Relaxed structures: Fm-3m LiBr(110) on P-4m2 Si3Ge(112) [diamond structure (110)]

2 cells of LiBr(110) on 1 of Si3Ge(112), with [001] along [1-10]; the film is strained by +0.8% and +0.5% in the plane and −0.2% along its normal. The learned potential PET-MAD placed the film on the substrate, for up to three pairs of terminations. DFT then relaxed up to 6 Å on each side of the interface, with the rest of the substrate held and the rest of the film rigid, and the same atoms of each slab alone.

The interface (20 Br, 12 Ge, 4 H, 20 Li and 36 Si atoms), relaxed in r2SCAN+rVV10:
92
Lattice="5.4703 0 0 0 7.7543 0 0 0 56" pbc="T T F"
H 3.58 1.839 7.087
H 0.528 3.796 7.072
H 3.625 5.804 7.057
H 0.485 7.722 7.099
Si 2.723 1.865 8.313
Si 1.407 3.798 8.28
Ge 2.717 5.775 8.297
Si 1.353 7.719 8.316
Si 4.115 1.853 10.2
Ge 0.006 3.818 10.209
Si 4.096 5.774 10.236
Si 5.467 7.686 10.228
Si 1.374 7.663 12.133
Ge 2.735 1.874 12.152
Si 1.366 3.836 12.175
Si 2.737 5.747 12.157
Si 4.103 1.885 14.108
Si 0 3.805 14.089
Si 4.103 5.724 14.07
Ge 0 7.682 14.089
Si 2.735 1.875 16.027
Si 1.368 3.794 16.008
Ge 2.735 5.752 16.027
Si 1.368 7.71 16.047
Si 4.103 1.865 17.947
Ge 0 3.823 17.966
Si 4.103 5.781 17.985
Si 0 7.7 17.966
Ge 2.735 1.893 19.904
Si 1.368 3.851 19.924
Si 2.735 5.77 19.904
Si 1.368 7.69 19.885
Si 0 3.841 21.843
Si 4.103 5.76 21.824
Ge 0 7.718 21.843
Si 4.103 1.922 21.862
Si 2.735 1.911 23.782
Si 1.368 3.831 23.762
Ge 2.735 5.789 23.782
Si 1.368 7.746 23.801
Si 4.104 1.892 25.706
Ge 0.014 3.843 25.727
Si 4.112 5.801 25.743
Si 0.002 7.727 25.723
Si 2.701 5.791 27.649
Ge 2.701 1.9 27.662
Si 1.355 3.869 27.701
Si 1.335 7.699 27.659
Si 4.35 1.908 29.37
Si 4.304 5.781 29.358
Si 0.154 3.86 29.718
Ge 0.218 7.703 29.779
Br 3.231 1.914 31.672
Br 3.22 5.769 31.674
Li 0.64 1.955 31.767
Li 0.633 5.729 31.764
Li 3.345 3.84 33.615
Li 3.342 7.717 33.595
Br 0.574 3.838 33.683
Br 0.572 7.718 33.665
Br 3.307 1.898 35.518
Br 3.308 5.779 35.517
Li 0.574 1.889 35.563
Li 0.575 5.788 35.562
Br 0.573 3.838 37.463
Li 3.308 3.838 37.463
Br 0.573 7.715 37.463
Li 3.308 7.715 37.463
Li 0.573 1.9 39.383
Br 3.308 1.9 39.383
Li 0.573 5.777 39.383
Br 3.308 5.777 39.383
Br 0.573 3.838 41.304
Li 3.308 3.838 41.304
Br 0.573 7.715 41.304
Li 3.308 7.715 41.304
Li 0.573 1.9 43.224
Br 3.308 1.9 43.224
Li 0.573 5.777 43.224
Br 3.308 5.777 43.224
Li 3.306 3.844 45.037
Li 3.306 7.721 45.037
Br 0.574 3.835 45.123
Br 0.574 7.712 45.123
Br 3.309 1.902 47.01
Br 3.309 5.779 47.01
Li 0.576 1.907 47.238
Li 0.576 5.785 47.238
Li 3.307 3.841 48.617
Li 3.307 7.718 48.617
Br 0.57 3.842 48.994
Br 0.57 7.719 48.994

The strained slab of Fm-3m LiBr(110) alone (20 Br and 20 Li atoms), relaxed in r2SCAN+rVV10:
40
Lattice="5.4703 0 0 0 7.7543 0 0 0 30.72" pbc="T T F"
Br 3.308 1.888 6.711
Br 3.308 5.766 6.711
Li 0.571 1.89 7.084
Li 0.571 5.768 7.084
Li 3.308 3.83 8.47
Li 3.308 7.707 8.47
Br 0.572 3.829 8.696
Br 0.572 7.706 8.696
Br 3.307 1.887 10.577
Br 3.307 5.765 10.577
Li 0.572 1.894 10.658
Li 0.572 5.771 10.658
Br 0.573 3.829 12.478
Li 3.309 3.829 12.478
Br 0.573 7.706 12.478
Li 3.309 7.706 12.478
Li 0.573 1.89 14.398
Br 3.309 1.89 14.398
Li 0.573 5.767 14.398
Br 3.309 5.767 14.398
Br 0.573 3.829 16.318
Li 3.309 3.829 16.318
Br 0.573 7.706 16.318
Li 3.309 7.706 16.318
Li 0.573 1.89 18.239
Br 3.309 1.89 18.239
Li 0.573 5.767 18.239
Br 3.309 5.767 18.239
Br 0.574 3.825 20.138
Li 3.306 3.834 20.051
Br 0.574 7.702 20.138
Li 3.306 7.712 20.051
Br 3.31 1.892 22.025
Br 3.31 5.769 22.025
Li 0.576 1.898 22.253
Li 0.576 5.775 22.253
Li 3.307 3.831 23.632
Li 3.307 7.709 23.632
Br 0.57 3.832 24.009
Br 0.57 7.709 24.009
